Relaxed structures: P63/mmc MnTe(0001) on P63/mmc MoS2(0001)

4 cells of MnTe(0001) on 7 of MoS2(0001), with [1-210] along [5-4-10]; the film is strained by +2.1% and +2.1% in the plane and −1.4% along its normal. The learned potential PET-MAD placed the film on the substrate, for up to three pairs of terminations. DFT then relaxed up to 6 Å on each side of the interface, with the rest of the substrate held and the rest of the film rigid, and the same atoms of each slab alone.

The interface (28 Mn, 28 Mo, 56 S and 28 Te atoms), relaxed in r2SCAN+rVV10:
140
Lattice="-1.5874 8.2483 0 -6.3495 -5.4989 0 0 0 61.44" pbc="T T F"
S -6.351 -1.832 6.521
S -3.176 -1.832 6.521
S -4.763 0.918 6.521
S -1.589 0.918 6.521
S -6.351 3.667 6.521
S -3.176 3.667 6.521
S -1.589 6.417 6.521
Mo -6.352 -3.666 8.077
Mo -4.764 -0.916 8.077
Mo -1.59 -0.916 8.077
Mo -6.352 1.833 8.077
Mo -3.177 1.833 8.077
Mo -4.764 4.583 8.077
Mo -1.59 4.583 8.077
S -6.352 -1.831 9.633
S -3.177 -1.831 9.633
S -4.764 0.918 9.633
S -1.589 0.918 9.633
S -6.352 3.668 9.633
S -3.177 3.668 9.633
S -1.589 6.417 9.633
S -6.349 -3.666 12.682
S -4.762 -0.916 12.682
S -1.587 -0.916 12.682
S -6.349 1.833 12.682
S -3.175 1.833 12.682
S -4.762 4.582 12.682
S -1.587 4.582 12.682
Mo -6.349 -1.833 14.238
Mo -3.175 -1.833 14.238
Mo -4.762 0.916 14.238
Mo -1.587 0.916 14.238
Mo -6.349 3.666 14.238
Mo -3.175 3.666 14.238
Mo -1.587 6.415 14.238
S -6.349 -3.666 15.794
S -4.762 -0.916 15.794
S -1.587 -0.916 15.794
S -6.349 1.833 15.794
S -3.175 1.833 15.794
S -4.762 4.582 15.794
S -1.587 4.582 15.794
S -6.349 -1.833 18.884
S -3.175 -1.833 18.884
S -4.762 0.916 18.884
S -1.587 0.916 18.884
S -6.349 3.666 18.884
S -3.175 3.666 18.884
S -1.587 6.415 18.884
Mo -6.349 -3.666 20.439
Mo -4.762 -0.916 20.439
Mo -1.587 -0.916 20.439
Mo -6.349 1.833 20.439
Mo -3.175 1.833 20.439
Mo -4.762 4.582 20.439
Mo -1.587 4.582 20.439
S -6.349 -1.833 21.995
S -3.175 -1.833 21.995
S -4.762 0.916 21.995
S -1.587 0.916 21.995
S -6.349 3.666 21.995
S -3.175 3.666 21.995
S -1.587 6.415 21.995
S -6.346 -3.686 25.062
S -4.759 -0.933 25.058
S -1.583 -0.934 25.063
S -6.346 1.816 25.065
S -3.17 1.816 25.061
S -4.762 4.564 25.062
S -1.585 4.57 25.061
Mo -6.348 -1.851 26.612
Mo -3.173 -1.852 26.614
Mo -4.757 0.897 26.616
Mo -1.583 0.898 26.618
Mo -6.346 3.647 26.622
Mo -3.172 3.65 26.615
Mo -1.584 6.398 26.622
S -6.347 -3.68 28.174
S -4.762 -0.939 28.165
S -1.589 -0.935 28.174
S -6.34 1.812 28.175
S -3.169 1.821 28.166
S -4.758 4.566 28.176
S -1.583 4.564 28.175
Te -4.098 0.59 31.51
Te -7.861 2.523 31.654
Mn -1.846 1.231 32.958
Mn -5.453 2.497 32.974
Mn -2.163 6.109 33.437
Mn -4.625 -0.988 33.572
Te -3.044 3.559 34.375
Te -5.415 -3.302 34.818
Te -2.269 -0.607 35.078
Te -6.234 0.766 35.081
Mn -1.435 1.814 36.408
Mn -5.378 3.182 36.409
Mn -4.667 -1.134 36.586
Mn -2.254 5.837 36.601
Te -7.01 -1.484 38.129
Te -3.836 1.266 38.129
Te -7.804 2.64 38.129
Te -4.629 5.39 38.129
Mn -4.629 -1.026 39.749
Mn -1.455 1.724 39.749
Mn -5.423 3.099 39.749
Mn -2.248 5.848 39.749
Te -5.423 -3.317 41.37
Te -2.248 -0.567 41.37
Te -6.217 0.807 41.37
Te -3.042 3.557 41.37
Mn -4.629 -1.026 42.99
Mn -1.455 1.724 42.99
Mn -5.423 3.099 42.99
Mn -2.248 5.848 42.99
Te -7.01 -1.484 44.61
Te -3.836 1.266 44.61
Te -7.804 2.64 44.61
Te -4.629 5.39 44.61
Mn -4.629 -1.026 46.231
Mn -1.455 1.724 46.231
Mn -5.423 3.099 46.231
Mn -2.248 5.848 46.231
Te -5.423 -3.317 47.851
Te -2.248 -0.567 47.851
Te -6.217 0.807 47.851
Te -3.042 3.557 47.851
Mn -1.416 1.834 49.503
Mn -5.384 3.209 49.503
Mn -4.674 -1.135 49.655
Mn -2.293 5.739 49.655
Te -3.829 1.28 51.03
Te -7.798 2.655 51.03
Te -7.025 -1.526 51.555
Te -4.644 5.347 51.555
Mn -1.538 1.48 52.73
Mn -5.507 2.855 52.73
Mn -4.46 -0.517 53.211
Mn -2.079 6.357 53.211
Te -2.141 -0.242 54.718
Te -6.109 1.133 54.718

The strained slab of P63/mmc MnTe(0001) alone (28 Mn and 28 Te atoms), relaxed in r2SCAN+rVV10:
56
Lattice="-1.5874 8.2483 0 -6.3495 -5.4989 0 0 0 38.4" pbc="T T F"
Te -4.099 0.537 7.669
Te -7.862 2.495 7.859
Mn -1.867 1.194 9.138
Mn -5.44 2.437 9.144
Mn -2.164 6.093 9.653
Mn -4.619 -0.99 9.777
Te -3.052 3.53 10.549
Te -5.412 -3.296 11.045
Te -2.266 -0.612 11.296
Te -6.231 0.76 11.298
Mn -1.435 1.819 12.618
Mn -5.369 3.183 12.616
Mn -4.666 -1.14 12.812
Mn -2.245 5.854 12.846
Te -7.011 -1.492 14.385
Te -3.836 1.257 14.385
Te -7.804 2.632 14.385
Te -4.629 5.381 14.385
Mn -4.629 -1.034 16.006
Mn -1.455 1.716 16.006
Mn -5.423 3.09 16.006
Mn -2.248 5.84 16.006
Te -5.423 -3.325 17.626
Te -2.248 -0.576 17.626
Te -6.217 0.799 17.626
Te -3.042 3.549 17.626
Mn -4.629 -1.034 19.246
Mn -1.455 1.716 19.246
Mn -5.423 3.09 19.246
Mn -2.248 5.84 19.246
Te -7.011 -1.492 20.866
Te -3.836 1.257 20.866
Te -7.804 2.632 20.866
Te -4.629 5.381 20.866
Mn -4.629 -1.034 22.487
Mn -1.455 1.716 22.487
Mn -5.423 3.09 22.487
Mn -2.248 5.84 22.487
Te -5.423 -3.325 24.107
Te -2.248 -0.576 24.107
Te -6.217 0.799 24.107
Te -3.042 3.549 24.107
Mn -1.416 1.826 25.759
Mn -5.385 3.201 25.759
Mn -4.674 -1.143 25.911
Mn -2.293 5.731 25.911
Te -3.829 1.272 27.287
Te -7.798 2.647 27.287
Te -7.025 -1.534 27.811
Te -4.644 5.339 27.811
Mn -1.538 1.472 28.986
Mn -5.507 2.846 28.986
Mn -4.46 -0.525 29.467
Mn -2.079 6.349 29.467
Te -2.141 -0.25 30.974
Te -6.109 1.124 30.974
